Relaxed crystal structures

LuAu3 (Pmmn), relaxed in r2SCAN:
{"group": "Pmmn", "origin": 2, "cell": {"a": 4.95, "b": 6.048, "c": 5.085}, "sites": [["Lu", "2a", 0.25, 0.25, 0.1547], ["Au", "2b", 0.25, 0.75, 0.1628], ["Au", "4e", 0.25, 0.5055, 0.6612]]}

GdAu3 (Pmmn), relaxed in r2SCAN:
{"group": "Pmmn", "origin": 2, "cell": {"a": 5.047, "b": 6.302, "c": 5.104}, "sites": [["Gd", "2a", 0.25, 0.25, 0.1574], ["Au", "2b", 0.25, 0.75, 0.1718], ["Au", "4e", 0.25, 0.5104, 0.6622]]}

Au3Sn (Pmmn), relaxed in r2SCAN:
{"group": "Pmmn", "origin": 2, "cell": {"a": 5.228, "b": 5.837, "c": 5.025}, "sites": [["Sn", "2a", 0.25, 0.25, 0.1585], ["Au", "2b", 0.25, 0.75, 0.152], ["Au", "4e", 0.25, 0.5029, 0.6519]]}

Au3In (Pmmn), relaxed in r2SCAN:
{"group": "Pmmn", "origin": 2, "cell": {"a": 4.695, "b": 6.115, "c": 5.133}, "sites": [["In", "2a", 0.25, 0.25, 0.1738], ["Au", "2b", 0.25, 0.75, 0.1612], ["Au", "4e", 0.25, 0.501, 0.6665]]}

Au3Ga (Pmmn), relaxed in r2SCAN:
{"group": "Pmmn", "origin": 2, "cell": {"a": 4.347, "b": 6.048, "c": 5.274}, "sites": [["Ga", "2a", 0.25, 0.25, 0.2087], ["Au", "2b", 0.25, 0.75, 0.127], ["Au", "4e", 0.25, 0.5017, 0.6686]]}

Au3Ga (Cmcm), relaxed in r2SCAN:
{"group": "Cmcm", "cell": {"a": 4.374, "b": 7.936, "c": 8.179}, "sites": [["Ga", "4c", 0, 0.8166, 0.25], ["Au", "4c", 0, 0.4899, 0.25], ["Au", "8f", 0, 0.1617, 0.074]]}

Au3Zn (Pm-3m), relaxed in r2SCAN:
{"group": "Pm-3m", "cell": {"a": 4.054}, "sites": [["Zn", "1a", 0, 0, 0], ["Au", "3c", 0, 0.5, 0.5]]}

Au3Zn (I4/mcm), relaxed in r2SCAN:
{"group": "I4/mcm", "cell": {"a": 5.567, "c": 8.629}, "sites": [["Au", "4a", 0, 0, 0.25], ["Au", "8h", 0.1928, 0.6928, 0], ["Zn", "4b", 0, 0.5, 0.25]]}

Au3Zn (P4/mbm), relaxed in r2SCAN:
{"group": "P4/mbm", "cell": {"a": 5.56, "c": 4.332}, "sites": [["Au", "2a", 0, 0, 0], ["Au", "4h", 0.1927, 0.6927, 0.5], ["Zn", "2d", 0, 0.5, 0]]}

LaAu3 (Cmcm), relaxed in r2SCAN:
{"group": "Cmcm", "cell": {"a": 4.547, "b": 10.644, "c": 7.395}, "sites": [["La", "4c", 0, 0.087, 0.25], ["Au", "4c", 0, 0.7906, 0.25], ["Au", "8f", 0, 0.3758, 0.0555]]}

Au4Zn (Imma), relaxed in r2SCAN:
{"group": "Imma", "cell": {"a": 5.452, "b": 12.247, "c": 6.509}, "sites": [["Zn", "4e", 0, 0.25, 0.4634], ["Au", "4a", 0, 0, 0], ["Au", "4e", 0, 0.25, 0.0827], ["Au", "8g", 0.25, 0.8682, 0.25]]}

Au3Zn (Imma), relaxed in r2SCAN:
{"group": "Imma", "cell": {"a": 5.724, "b": 8.076, "c": 5.77}, "sites": [["Zn", "4e", 0, 0.25, 0.4995], ["Au", "4e", 0, 0.25, 0.025], ["Au", "8g", 0.25, 0.9872, 0.25]]}
